Relaxed surfaces of GaSe4MgZn3As (R3m)

Miller indices refer to the conventional cell with roughly a = 4.0 Å, c = 49.8 Å. A slab's termination, or an adsorbate's site, needn't be the most stable one. Unless it was free, the lattice is the bulk crystal's, which may come from another functional.

A (11-20) slab (6 As, 6 Ga, 6 Mg, 24 Se and 18 Zn atoms), relaxed in r2SCAN:
60
Lattice="6.9902 0 0 2.3301 16.6084 0 0 0 24.4095" pbc="T T F"
Se 2.385 8.978 6.8
Se 4.686 5.721 7.038
Se 6.942 12.575 7.035
As 4.737 15.951 6.959
Se 6.988 2.438 7.071
Mg 7.222 10.117 7.4
Zn 2.604 6.767 7.612
Ga 0.29 0.108 7.721
Zn 4.918 3.461 7.705
Zn 4.873 13.646 7.667
Mg 3.441 9.893 8.94
Zn 1.099 3.26 9.098
Zn 5.765 6.513 9.077
Se 5.796 8.959 9.118
Zn 8.049 13.289 9.094
Ga 5.715 16.539 9.114
Se 1.117 5.705 9.198
Se 3.397 12.455 9.188
As 8.041 15.75 9.246
Se 3.419 2.443 9.272
Se 2.305 8.98 11.084
Se 6.932 2.444 11.161
Se 4.634 5.728 11.174
Zn 2.293 6.542 11.224
Mg 6.915 9.892 11.231
Se 6.899 12.457 11.171
Zn 4.563 13.31 11.236
As 4.583 15.776 11.164
Ga 9.244 16.526 11.248
Zn 4.61 3.285 11.273
Zn 1.115 3.285 13.136
Se 3.437 2.444 13.249
Se 1.139 5.728 13.236
Zn 5.788 6.542 13.185
Mg 3.42 9.892 13.179
Se 3.404 12.457 13.239
Zn 8.058 13.31 13.173
As 8.078 15.776 13.246
Ga 5.749 16.526 13.162
Se 5.8 8.98 13.326
Se 6.914 2.443 15.138
Se 4.612 5.705 15.212
Se 6.892 12.455 15.221
As 4.546 15.75 15.164
Zn 4.594 3.26 15.312
Zn 2.27 6.513 15.332
Se 2.301 8.959 15.292
Zn 4.554 13.289 15.316
Ga 9.21 16.539 15.296
Mg 6.936 9.893 15.469
Ga 3.786 0.108 16.689
Zn 1.423 3.461 16.705
Zn 8.368 13.646 16.742
Zn 6.099 6.767 16.797
Mg 3.727 10.117 17.009
Se 3.493 2.438 17.338
Se 1.191 5.721 17.371
Se 3.447 12.575 17.375
As 8.232 15.951 17.451
Se 5.881 8.978 17.61

A (0 1 -1 20) slab (6 As, 6 Ga, 6 Mg, 24 Se and 18 Zn atoms), relaxed in r2SCAN with the first 20 atoms held:
60
Lattice="4.0358 0 0 0 28.6141 0 0 0 24.6586" pbc="T T F"
Se 0 18.808 11.217
Ga 2.018 3.138 11.312
Se 0 7.441 11.327
Zn 2.018 8.863 11.315
Se 0 13.124 11.271
Zn 2.018 14.55 11.264
Mg 2.018 20.322 11.334
As 0 1.756 11.38
Se 0 24.654 11.39
Zn 2.018 26.101 11.413
Se 2.018 15.962 13.246
Ga 0 0.292 13.341
Zn 0 6.017 13.344
Se 2.018 10.278 13.3
Zn 0 11.703 13.293
Se 2.018 4.594 13.356
Mg 0 17.475 13.362
Se 2.018 21.808 13.418
Zn 0 23.255 13.441
As 2.018 27.524 13.409
Se 0 24.609 6.951
Se 0 13.008 7.114
Se 0 18.712 7.1
Se 0 1.596 7.188
As 0 7.311 7.168
Mg 2.018 25.884 7.538
Zn 2.018 14.158 7.74
Zn 2.018 19.856 7.727
Zn 2.018 2.727 7.783
Ga 2.018 8.44 7.824
Mg 0 23.302 9.13
Zn 0 11.808 9.203
Zn 0 17.447 9.166
Se 2.018 21.732 9.196
Zn 0 0.376 9.338
As 2.018 4.59 9.338
Ga 0 5.954 9.257
Se 2.018 10.329 9.327
Se 2.018 15.98 9.267
Se 2.018 27.573 9.406
Se 0 7.475 15.275
Se 0 13.057 15.331
Se 0 1.804 15.373
Zn 2.018 8.894 15.408
Mg 2.018 14.636 15.442
Se 0 19.034 15.39
As 0 24.706 15.421
Ga 2.018 26.065 15.407
Zn 2.018 3.216 15.455
Zn 2.018 20.545 15.602
Zn 0 5.666 16.853
Zn 0 17.211 16.919
Zn 0 28.553 16.9
Mg 0 11.217 17.028
Ga 0 22.882 17.031
Se 2.018 4.561 17.485
Se 2.018 16.063 17.544
Se 2.018 27.446 17.511
Se 2.018 9.916 17.596
As 2.018 21.754 17.716

A (11-23) slab (6 As, 6 Ga, 6 Mg, 24 Se and 18 Zn atoms), relaxed in r2SCAN with the first 24 atoms held:
60
Lattice="6.9902 0 0 -1.165 16.7306 0 0 0 26.0363" pbc="T T F"
As 1.165 15.478 10.774
Ga 5.825 16.219 10.864
Se 0 1.98 11.166
Zn 4.66 2.79 11.265
Se 4.66 5.21 11.559
Zn 2.33 6.026 11.658
Se 2.33 8.441 11.951
Mg 0 9.407 12.069
Se 0 11.949 12.378
Zn 4.66 12.801 12.481
As 4.66 15.235 12.777
Ga 2.33 15.976 12.867
Se 3.495 1.737 13.17
Zn 1.165 2.547 13.268
Se 1.165 4.966 13.562
Zn 5.825 5.782 13.661
Se 5.825 8.198 13.955
Mg 3.495 9.164 14.072
Se 3.495 11.705 14.381
Zn 1.165 12.558 14.484
As 1.165 14.991 14.78
Ga 5.825 15.732 14.87
Se 0 1.493 15.173
Zn 4.66 2.303 15.271
Se 0.101 2.413 7.004
Se 4.699 5.771 7.47
Zn 5.171 3.448 7.699
Se 2.416 8.977 7.652
Zn 2.605 6.661 8.164
Mg 0.253 10.013 8.322
Se 0.036 12.505 8.296
As 4.9 15.822 8.628
Zn 1.067 2.947 9.041
Zn 4.949 13.459 9.06
Se 3.506 2.225 9.161
Ga 2.797 16.578 9.376
Se 1.151 5.401 9.614
Zn 5.82 6.248 9.554
Se 5.832 8.688 9.921
Mg 3.456 9.576 9.891
Se 3.46 12.112 10.431
Zn 1.157 13.031 10.387
Se 4.638 4.739 15.567
Zn 2.281 5.535 15.701
Se 2.335 7.976 16.028
Mg -0.049 8.832 16.197
Se -0.027 11.434 16.389
Zn 4.596 12.21 16.508
As 4.488 14.713 16.673
Zn 1.501 2.409 16.817
Ga 2.169 15.7 16.897
Zn 6.12 5.612 17.246
Se 3.589 1.352 17.292
Se 1.236 4.571 17.706
Mg 3.755 8.882 17.872
Zn 1.496 12.371 18.01
Ga -0.727 14.791 18.151
Se 5.933 7.736 18.284
Se 3.564 11.306 18.541
As 1.375 14.617 19.019
